Relaxed structures from a DFT study of interstitial Cl in amorphous Ga-Zn oxide (Ga:Zn = 5:1)

They can include metastable forms and reference structures, such as a clean host or a free molecule. Learned potentials proposed many of the starting structures, and made any amorphous part.

A periodic cell (ClGa60O102Zn12, charge -1), relaxed in r2SCAN:
175
Lattice="12.78 0 0 0 12.78 0 0 0 12.78" pbc="T T T"
Zn 9.447 3.928 0.017
O 12.085 0.136 0.08
O 12.121 5.399 0.163
Ga 0.992 6.167 0.292
Ga 9.983 8.73 0.287
O 1.783 4.504 0.489
O 6.69 5.292 0.514
Ga 7.193 9.264 0.587
O 5.023 2.278 0.717
O 10.792 10.419 0.653
O 8.252 2.42 0.762
O 10.968 2.741 0.849
O 8.389 7.821 0.778
Ga 0.047 3.5 0.882
O 0.704 9.48 0.876
O 2.232 12.549 1.012
Zn 4.92 4.331 1.267
Ga 8.038 12.357 1.344
Ga 7.989 6.165 1.433
Ga 0.531 0.167 1.522
Zn 4.105 0.451 1.52
O 9.56 5.257 1.489
Ga 6.627 2.211 1.607
Ga 4.605 7.497 1.557
O 10.983 8.217 1.83
O 7.81 10.592 1.796
O 1.321 6.762 2.003
O 6.156 8.36 2.028
O 9.519 0.263 2.182
O 0.773 1.934 2.197
Ga 9.697 2.151 2.184
Ga 1.535 8.603 2.22
O 3.371 8.775 2.22
O 6.711 0.499 2.275
O 4.351 5.889 2.294
Zn 10.804 6.401 2.328
Ga 11.71 9.949 2.285
O 12.674 4.367 2.631
O 12.371 11.858 2.677
O 6.032 3.459 2.815
O 4.569 11.857 2.909
O 3.836 1.734 3.196
Ga 1.434 5.346 3.212
O 7.334 6.159 3.176
O 8.732 3.272 3.399
O 0.311 9.164 3.452
Ga 8.544 10.358 3.465
O 10.339 10.608 3.5
Ga 10.808 12.489 3.548
O 11.013 1.686 3.584
Ga 2.09 1.907 3.588
Ga 12.295 2.947 3.842
O 2.819 4.3 3.834
Ga 6.763 7.866 3.798
Ga 7.163 4.479 3.912
O 8.467 8.621 4.029
Ga 3.857 8.945 4.035
Ga 5.987 12.622 3.958
Ga 3.295 11.89 4.215
Zn 4.278 5.709 4.267
O 10.742 6.59 4.289
O 1.814 0.198 4.448
Ga 4.917 2.724 4.382
O 7.516 11.582 4.449
O 5.562 9.277 4.522
O 3.238 7.331 4.634
O 2.66 10.208 4.632
O 6.351 1.531 4.852
O 1.027 2.717 4.863
O 0.875 5.612 4.969
Ga 9.481 3.524 5.053
O 5.54 4.401 5.054
Ga 9.851 8 5.138
Ga 0.911 9.66 5.101
O 11.261 3.892 5.181
Ga 11.878 5.625 5.334
O 10.413 12.384 5.433
O 4.568 12.461 5.423
O 8.173 4.74 5.513
O 6.331 7.175 5.527
Ga 2.19 4.122 5.676
O 3.674 2.549 5.9
O 0.134 11.075 5.894
O 11.305 8.837 5.951
O 9.108 2.091 6.114
Ga 0.867 12.713 6.066
O 1.165 8.224 6.255
Ga 7.711 11.255 6.268
Ga 5.717 8.816 6.417
Zn 10.929 10.738 6.447
Ga 7.324 1.59 6.455
O 3.373 5.402 6.514
Ga 7.516 6.142 6.526
Ga 2.738 7.151 6.488
Ga 3.876 0.869 6.634
Ga 10.489 0.967 6.617
O 8.975 7.277 6.6
O 8.994 10.012 6.555
O 12.395 1.185 6.705
O 6.088 10.596 6.876
Zn 5.139 4.354 7.103
O 11.799 6.168 7.109
O 4.011 8.433 7.09
Ga 12.369 7.934 7.168
O 2.307 0.019 7.267
O 1.371 3.943 7.342
O 7.404 12.737 7.302
O 6.52 2.768 7.555
Ga 0.21 2.557 7.8
O 6.344 5.753 7.921
Ga 8.659 8.63 7.937
O 6.806 8.442 8.003
O 4.782 0.539 8.239
O 11.755 11.42 8.293
O 9.966 0.955 8.38
O 11.545 3.397 8.423
Ga 5.836 11.679 8.371
Ga 11.102 5.181 8.517
O 2.091 7.395 8.59
O 9.35 4.613 8.707
Ga 3.269 9.036 8.696
O 1.809 10.261 8.68
O 4.311 3.462 8.757
Ga 2.53 3.672 8.805
O 12.177 8.554 8.864
Ga 2.734 11.921 8.898
O 1.501 2.136 9.047
Ga 5.599 2.113 9.001
Ga 5.955 7.213 9.034
O 4.235 10.825 9.014
O 9.224 7.223 9.212
O 9.386 9.833 9.183
Ga 0.055 10.242 9.153
Zn 9.838 2.759 9.255
Ga 11 12.655 9.404
O 4.529 8.153 9.832
O 12.138 5.922 9.922
Ga 1.184 6.481 9.864
Ga 8.464 5.708 9.97
Zn 10.513 8.451 9.968
O 6.903 11.374 9.95
O 2.083 4.873 10.179
O 12.199 0.886 10.33
Cl 7.142 3.766 10.549
Ga 8.601 10.754 10.545
O 2.098 12.559 10.491
O 6.107 1.232 10.556
O 6.806 6.611 10.557
Ga 1.246 1.45 10.748
O 10.147 11.85 10.857
O 12.727 10.337 11.041
O 9.771 2.19 11.148
O 2.863 2.314 11.345
O 9.574 5.295 11.421
Ga 4.5 8.954 11.514
Zn 7.926 1.597 11.558
Ga 11.178 6.118 11.555
O 1.262 7.309 11.616
O 2.855 9.787 11.631
Ga 6.09 11.832 11.587
Zn 4.601 1.639 11.729
O 11.014 7.936 11.727
Ga 2.752 4.072 11.753
Ga 11.397 1.674 11.928
Ga 5.735 5.907 11.879
Ga 1.126 9.184 11.936
O 0.245 2.605 12.007
O 8.562 9.7 12.02
O 4.412 4.68 12.089
Ga 11.481 11.366 12.081
Zn 2.791 11.725 12.133
O 5.838 9.999 12.237
O 4.58 12.498 12.347
O 7.646 12.556 12.348
O 4.702 7.413 12.503

A periodic cell (ClGa60O102Zn12, charge -1), relaxed in HSE06:
175
Lattice="12.78 0 0 0 12.78 0 0 0 12.78" pbc="T T T"
Zn 9.443 3.946 0.042
O 12.076 0.132 0.082
O 12.132 5.389 0.142
Ga 0.992 6.167 0.291
Ga 9.983 8.737 0.281
O 1.78 4.507 0.467
O 6.689 5.304 0.509
Ga 7.196 9.275 0.593
O 10.811 10.413 0.639
O 5.03 2.271 0.728
O 8.247 2.422 0.765
O 10.96 2.748 0.844
O 8.386 7.836 0.782
Ga 0.036 3.516 0.862
O 0.715 9.465 0.872
O 2.226 12.552 1.006
Zn 4.928 4.33 1.266
Ga 8.037 12.362 1.349
Ga 7.972 6.185 1.434
Ga 0.527 0.168 1.517
Zn 4.093 0.458 1.526
O 9.545 5.288 1.497
Ga 6.629 2.208 1.619
Ga 4.61 7.499 1.556
O 10.98 8.233 1.826
O 7.808 10.6 1.801
O 1.316 6.755 2.001
O 6.156 8.363 2.032
O 9.517 0.267 2.18
O 0.769 1.917 2.213
Ga 9.696 2.149 2.181
Ga 1.531 8.594 2.218
O 3.365 8.758 2.228
O 6.72 0.501 2.288
O 4.361 5.893 2.286
Ga 11.708 9.958 2.282
Zn 10.759 6.439 2.361
O 12.683 4.351 2.612
O 12.367 11.86 2.67
O 6.034 3.456 2.819
O 4.567 11.875 2.921
O 3.824 1.748 3.203
Ga 1.417 5.339 3.21
O 7.322 6.165 3.175
O 8.728 3.272 3.391
O 0.318 9.176 3.447
Ga 8.544 10.362 3.466
O 10.333 10.62 3.486
Ga 10.809 12.494 3.54
O 11.01 1.688 3.573
Ga 2.081 1.888 3.599
Ga 12.297 2.942 3.823
O 2.808 4.318 3.839
Ga 6.765 7.874 3.803
Ga 7.155 4.485 3.91
O 8.467 8.63 4.038
Ga 3.855 8.94 4.034
Ga 5.99 12.623 3.963
Ga 3.301 11.886 4.23
Zn 4.266 5.703 4.254
O 10.729 6.605 4.311
Ga 4.914 2.718 4.391
O 1.823 0.19 4.47
O 5.554 9.271 4.527
O 7.511 11.574 4.455
O 3.247 7.333 4.642
O 2.663 10.204 4.626
O 6.346 1.526 4.859
O 1.023 2.725 4.852
Ga 9.47 3.518 5.042
O 5.533 4.399 5.048
O 0.852 5.605 4.958
O 11.247 3.896 5.149
Ga 0.918 9.656 5.099
Ga 9.839 8.012 5.162
Ga 11.862 5.62 5.333
O 10.438 12.386 5.427
O 4.571 12.458 5.43
O 8.169 4.743 5.503
O 6.339 7.187 5.526
Ga 2.179 4.131 5.669
O 3.676 2.538 5.901
O 0.155 11.063 5.91
O 11.302 8.838 5.956
O 9.112 2.084 6.101
Ga 0.876 12.701 6.083
O 1.163 8.216 6.25
Ga 7.709 11.247 6.271
Ga 5.711 8.816 6.419
Ga 7.329 1.582 6.455
O 3.354 5.405 6.518
Ga 7.511 6.143 6.521
Ga 2.742 7.155 6.486
Zn 10.935 10.739 6.451
Ga 3.882 0.865 6.64
Ga 10.499 0.969 6.607
O 8.964 7.279 6.61
O 8.992 10.008 6.559
O 12.406 1.18 6.705
O 6.095 10.591 6.888
Zn 5.134 4.354 7.1
O 11.794 6.168 7.104
O 4.007 8.435 7.092
Ga 12.369 7.931 7.161
O 2.315 0.018 7.28
O 1.38 3.925 7.335
O 7.414 12.731 7.294
O 6.528 2.76 7.551
Ga 0.217 2.551 7.797
O 6.333 5.76 7.907
Ga 8.642 8.629 7.945
O 6.795 8.439 8.003
O 4.801 0.537 8.233
O 11.756 11.416 8.302
O 9.987 0.958 8.367
O 11.558 3.396 8.414
Ga 5.835 11.675 8.376
Ga 11.122 5.174 8.516
O 2.089 7.404 8.601
O 4.308 3.449 8.745
O 9.376 4.62 8.721
Ga 3.269 9.033 8.697
O 1.81 10.257 8.695
Ga 2.532 3.668 8.801
O 12.168 8.56 8.848
Ga 2.732 11.912 8.903
Ga 5.605 2.113 8.992
Ga 5.957 7.208 9.033
O 4.232 10.825 9.009
O 1.494 2.146 9.055
O 9.199 7.226 9.219
O 9.367 9.825 9.188
Ga 0.055 10.237 9.154
Zn 9.852 2.759 9.257
Ga 11.004 12.659 9.402
O 4.533 8.156 9.83
O 12.147 5.927 9.919
Ga 1.195 6.48 9.87
Ga 8.474 5.702 9.978
Zn 10.509 8.439 9.953
O 6.901 11.384 9.96
O 2.096 4.875 10.17
O 12.207 0.872 10.339
Cl 7.16 3.776 10.537
O 6.795 6.595 10.55
Ga 8.6 10.754 10.547
O 2.105 12.564 10.49
O 6.111 1.264 10.554
Ga 1.25 1.45 10.748
O 10.153 11.839 10.846
O 12.733 10.329 11.04
O 9.778 2.162 11.137
O 2.866 2.317 11.339
O 9.585 5.288 11.422
Ga 11.181 6.116 11.55
Ga 4.503 8.949 11.512
Zn 7.93 1.599 11.559
O 1.26 7.308 11.618
O 2.862 9.783 11.638
Ga 6.097 11.822 11.603
Zn 4.608 1.641 11.736
Ga 2.758 4.072 11.745
O 10.994 7.926 11.721
Ga 11.397 1.667 11.928
Ga 5.731 5.908 11.877
Ga 1.135 9.183 11.935
O 0.245 2.588 12.015
O 8.562 9.714 12.029
O 4.414 4.68 12.086
Ga 11.486 11.367 12.07
Zn 2.801 11.728 12.131
O 5.842 9.991 12.236
O 4.589 12.497 12.343
O 7.641 12.559 12.359
O 4.705 7.415 12.504
